Relaxed structures from a DFT study of Al2O3 (R-3c); corundum-type structure, in biaxial tension in (0001)

They can include metastable forms, forms that only their symmetry keeps from distorting, and reference structures, such as a clean host or a free molecule. Many lattices were held, and may come from another functional.

The crystal (Al2O3), relaxed in r2SCAN with its biaxial tensile strain held at 0.8% and its other strains free:
{"group": "R-3c", "cell": {"a": 4.793, "c": 12.937}, "sites": [["Al", "12c", 0, 0, 0.1478], ["O", "18e", 0, 0.3058, 0.25]]}

The crystal (Al2O3), relaxed in r2SCAN with its biaxial tensile strain held at 2% and its other strains free:
{"group": "R-3c", "cell": {"a": 4.851, "c": 12.864}, "sites": [["Al", "12c", 0, 0, 0.1472], ["O", "18e", 0, 0.3051, 0.75]]}

The crystal (Al2O3), relaxed in r2SCAN with its biaxial tensile strain held at 4% and its other strains free:
{"group": "R-3c", "cell": {"a": 4.946, "c": 12.753}, "sites": [["Al", "12c", 0, 0, 0.1463], ["O", "18e", 0, 0.3041, 0.25]]}

The crystal (Al2O3), relaxed in r2SCAN with its biaxial tensile strain held at 6% and its other strains free:
{"group": "R-3c", "cell": {"a": 5.041, "c": 12.644}, "sites": [["Al", "12c", 0, 0, 0.1455], ["O", "18e", 0, 0.3031, 0.25]]}

The crystal (Al2O3), relaxed in r2SCAN with its biaxial tensile strain held at 8% and its other strains free:
{"group": "R-3c", "cell": {"a": 5.136, "c": 12.542}, "sites": [["Al", "12c", 0, 0, 0.1449], ["O", "18e", 0, 0.302, 0.25]]}

The crystal (Al2O3), relaxed in r2SCAN with its biaxial tensile strain held at 10% and its other strains free:
{"group": "R-3c", "cell": {"a": 5.231, "c": 12.449}, "sites": [["Al", "12c", 0, 0, 0.1445], ["O", "18e", 0, 0.3006, 0.25]]}

The crystal (Al2O3), relaxed in r2SCAN with its biaxial tensile strain held at 12% and its other strains free:
{"group": "R-3c", "cell": {"a": 5.326, "c": 12.363}, "sites": [["Al", "12c", 0, 0, 0.1443], ["O", "18e", 0, 0.2989, 0.25]]}

The crystal (Al2O3), relaxed in r2SCAN with its biaxial tensile strain held at 14% and its other strains free:
{"group": "R-3c", "cell": {"a": 5.421, "c": 12.286}, "sites": [["Al", "12c", 0, 0, 0.1444], ["O", "18e", 0, 0.2966, 0.25]]}

The crystal (Al2O3), relaxed in r2SCAN with its biaxial tensile strain held at 16% and its other strains free:
{"group": "R-3c", "cell": {"a": 5.516, "c": 12.222}, "sites": [["Al", "12c", 0, 0, 0.1448], ["O", "18e", 0, 0.2933, 0.25]]}

The crystal (Al2O3), relaxed in r2SCAN with its biaxial tensile strain held at 22% and its other strains free:
{"group": "R-3c", "cell": {"a": 5.802, "c": 12.204}, "sites": [["Al", "12c", 0, 0, 0.1496], ["O", "18e", 0, 0.2734, 0.25]]}

The crystal (Al2O3), relaxed in r2SCAN with its biaxial tensile strain held at 18% and its other strains free:
{"group": "R-3c", "cell": {"a": 5.611, "c": 12.202}, "sites": [["Al", "12c", 0, 0, 0.1464], ["O", "18e", 0, 0.2867, 0.25]]}

The crystal (Al2O3), relaxed in r2SCAN with its biaxial tensile strain held at 21% and its other strains free:
{"group": "R-3c", "cell": {"a": 5.754, "c": 12.218}, "sites": [["Al", "12c", 0, 0, 0.149], ["O", "18e", 0, 0.2759, 0.25]]}

The crystal (Al2O3), relaxed in r2SCAN with its biaxial tensile strain held at 20.5% and its other strains free, with forces of up to 0.10 eV/Å left:
{"group": "R-3c", "cell": {"a": 5.73, "c": 12.211}, "sites": [["Al", "12c", 0, 0, 0.149], ["O", "18e", 0, 0.2783, 0.25]]}

The crystal (Al2O3), relaxed in r2SCAN with its biaxial tensile strain held at 20% and its other strains free:
{"group": "R-3c", "cell": {"a": 5.706, "c": 12.203}, "sites": [["Al", "12c", 0, 0, 0.1481], ["O", "18e", 0, 0.2802, 0.25]]}

The crystal (Al2O3), relaxed in r2SCAN with its biaxial tensile strain held at 19.08% and its other strains free:
{"group": "R-3c", "cell": {"a": 5.663, "c": 12.201}, "sites": [["Al", "12c", 0, 0, 0.1473], ["O", "18e", 0, 0.2833, 0.25]]}

The crystal (Al2O3), relaxed in r2SCAN with its biaxial tensile strain held at 19.59% and its other strains free:
{"group": "R-3c", "cell": {"a": 5.687, "c": 12.197}, "sites": [["Al", "12c", 0, 0, 0.1477], ["O", "18e", 0, 0.2816, 0.25]]}

The crystal (Al2O3), relaxed in PBEsol with its biaxial tensile strain held at 0.8% and its other strains free:
{"group": "R-3c", "cell": {"a": 4.814, "c": 12.964}, "sites": [["Al", "12c", 0, 0, 0.1475], ["O", "18e", 0, 0.3053, 0.75]]}

The crystal (Al2O3), relaxed in PBEsol with its biaxial tensile strain held at 2% and its other strains free:
{"group": "R-3c", "cell": {"a": 4.871, "c": 12.886}, "sites": [["Al", "12c", 0, 0, 0.1469], ["O", "18e", 0, 0.3046, 0.75]]}

The crystal (Al2O3), relaxed in PBEsol with its biaxial tensile strain held at 4% and its other strains free:
{"group": "R-3c", "cell": {"a": 4.966, "c": 12.766}, "sites": [["Al", "12c", 0, 0, 0.1459], ["O", "18e", 0, 0.3036, 0.25]]}

The crystal (Al2O3), relaxed in PBEsol with its biaxial tensile strain held at 6% and its other strains free:
{"group": "R-3c", "cell": {"a": 5.062, "c": 12.649}, "sites": [["Al", "12c", 0, 0, 0.1451], ["O", "18e", 0, 0.3026, 0.25]]}

The crystal (Al2O3), relaxed in PBEsol with its biaxial tensile strain held at 8% and its other strains free:
{"group": "R-3c", "cell": {"a": 5.157, "c": 12.539}, "sites": [["Al", "12c", 0, 0, 0.1445], ["O", "18e", 0, 0.3016, 0.25]]}

The crystal (Al2O3), relaxed in PBEsol with its biaxial tensile strain held at 10% and its other strains free:
{"group": "R-3c", "cell": {"a": 5.253, "c": 12.436}, "sites": [["Al", "12c", 0, 0, 0.144], ["O", "18e", 0, 0.3003, 0.25]]}

The crystal (Al2O3), relaxed in PBEsol with its biaxial tensile strain held at 12% and its other strains free:
{"group": "R-3c", "cell": {"a": 5.348, "c": 12.342}, "sites": [["Al", "12c", 0, 0, 0.1436], ["O", "18e", 0, 0.2987, 0.25]]}

The crystal (Al2O3), relaxed in PBEsol with its biaxial tensile strain held at 14% and its other strains free:
{"group": "R-3c", "cell": {"a": 5.444, "c": 12.255}, "sites": [["Al", "12c", 0, 0, 0.1436], ["O", "18e", 0, 0.2966, 0.25]]}

The crystal (Al2O3), relaxed in PBEsol with its biaxial tensile strain held at 16% and its other strains free:
{"group": "R-3c", "cell": {"a": 5.539, "c": 12.179}, "sites": [["Al", "12c", 0, 0, 0.1438], ["O", "18e", 0, 0.2937, 0.25]]}

The crystal (Al2O3), relaxed in PBEsol with its biaxial tensile strain held at 20% and its other strains free:
{"group": "R-3c", "cell": {"a": 5.73, "c": 12.12}, "sites": [["Al", "12c", 0, 0, 0.1463], ["O", "18e", 0, 0.282, 0.25]]}

The crystal (Al2O3), relaxed in PBEsol with its biaxial tensile strain held at 22% and its other strains free:
{"group": "R-3c", "cell": {"a": 5.826, "c": 12.166}, "sites": [["Al", "12c", 0, 0, 0.1488], ["O", "18e", 0, 0.273, 0.25]]}

The crystal (Al2O3), relaxed in PBEsol with its biaxial tensile strain held at 18% and its other strains free:
{"group": "R-3c", "cell": {"a": 5.635, "c": 12.146}, "sites": [["Al", "12c", 0, 0, 0.1452], ["O", "18e", 0, 0.2876, 0.25]]}

The crystal (Al2O3), relaxed in RPBE with the lattice free:
{"group": "R-3c", "cell": {"a": 4.838, "c": 13.217}, "sites": [["Al", "12c", 0, 0, 0.1479], ["O", "18e", 0, 0.3063, 0.25]]}

The crystal (Al2O3), relaxed in RPBE with its biaxial tensile strain held at 0.8% and its other strains free:
{"group": "R-3c", "cell": {"a": 4.877, "c": 13.169}, "sites": [["Al", "12c", 0, 0, 0.1475], ["O", "18e", 0, 0.3059, 0.25]]}

The crystal (Al2O3), relaxed in RPBE with its biaxial tensile strain held at 2% and its other strains free:
{"group": "R-3c", "cell": {"a": 4.935, "c": 13.1}, "sites": [["Al", "12c", 0, 0, 0.1469], ["O", "18e", 0, 0.3053, 0.75]]}

The crystal (Al2O3), relaxed in RPBE with its biaxial tensile strain held at 4% and its other strains free:
{"group": "R-3c", "cell": {"a": 5.032, "c": 12.991}, "sites": [["Al", "12c", 0, 0, 0.1461], ["O", "18e", 0, 0.3045, 0.25]]}

The crystal (Al2O3), relaxed in RPBE with its biaxial tensile strain held at 6% and its other strains free:
{"group": "R-3c", "cell": {"a": 5.129, "c": 12.89}, "sites": [["Al", "12c", 0, 0, 0.1454], ["O", "18e", 0, 0.3034, 0.75]]}

The crystal (Al2O3), relaxed in RPBE with its biaxial tensile strain held at 8% and its other strains free:
{"group": "R-3c", "cell": {"a": 5.225, "c": 12.796}, "sites": [["Al", "12c", 0, 0, 0.1449], ["O", "18e", 0, 0.3024, 0.25]]}

The crystal (Al2O3), relaxed in RPBE with its biaxial tensile strain held at 10% and its other strains free:
{"group": "R-3c", "cell": {"a": 5.322, "c": 12.707}, "sites": [["Al", "12c", 0, 0, 0.1446], ["O", "18e", 0, 0.3009, 0.25]]}

The crystal (Al2O3), relaxed in RPBE with its biaxial tensile strain held at 12% and its other strains free:
{"group": "R-3c", "cell": {"a": 5.419, "c": 12.627}, "sites": [["Al", "12c", 0, 0, 0.1445], ["O", "18e", 0, 0.299, 0.25]]}

The crystal (Al2O3), relaxed in RPBE with its biaxial tensile strain held at 14% and its other strains free:
{"group": "R-3c", "cell": {"a": 5.516, "c": 12.556}, "sites": [["Al", "12c", 0, 0, 0.1448], ["O", "18e", 0, 0.2964, 0.25]]}

The crystal (Al2O3), relaxed in RPBE with its biaxial tensile strain held at 20% and its other strains free:
{"group": "R-3c", "cell": {"a": 5.806, "c": 12.552}, "sites": [["Al", "12c", 0, 0, 0.1502], ["O", "18e", 0, 0.2765, 0.25]]}

The crystal (Al2O3), relaxed in RPBE with its biaxial tensile strain held at 16.96% and its other strains free:
{"group": "R-3c", "cell": {"a": 5.659, "c": 12.513}, "sites": [["Al", "12c", 0, 0, 0.147], ["O", "18e", 0, 0.2879, 0.25]]}

The crystal (Al2O3), relaxed in RPBE with its biaxial tensile strain held at 16% and its other strains free:
{"group": "R-3c", "cell": {"a": 5.612, "c": 12.529}, "sites": [["Al", "12c", 0, 0, 0.1463], ["O", "18e", 0, 0.2908, 0.25]]}

The crystal (Al2O3), relaxed in RPBE with its biaxial tensile strain held at 19% and its other strains free:
{"group": "R-3c", "cell": {"a": 5.758, "c": 12.532}, "sites": [["Al", "12c", 0, 0, 0.1491], ["O", "18e", 0, 0.2806, 0.25]]}

The crystal (Al2O3), relaxed in RPBE with its biaxial tensile strain held at 18% and its other strains free:
{"group": "R-3c", "cell": {"a": 5.709, "c": 12.519}, "sites": [["Al", "12c", 0, 0, 0.1479], ["O", "18e", 0, 0.2846, 0.25]]}
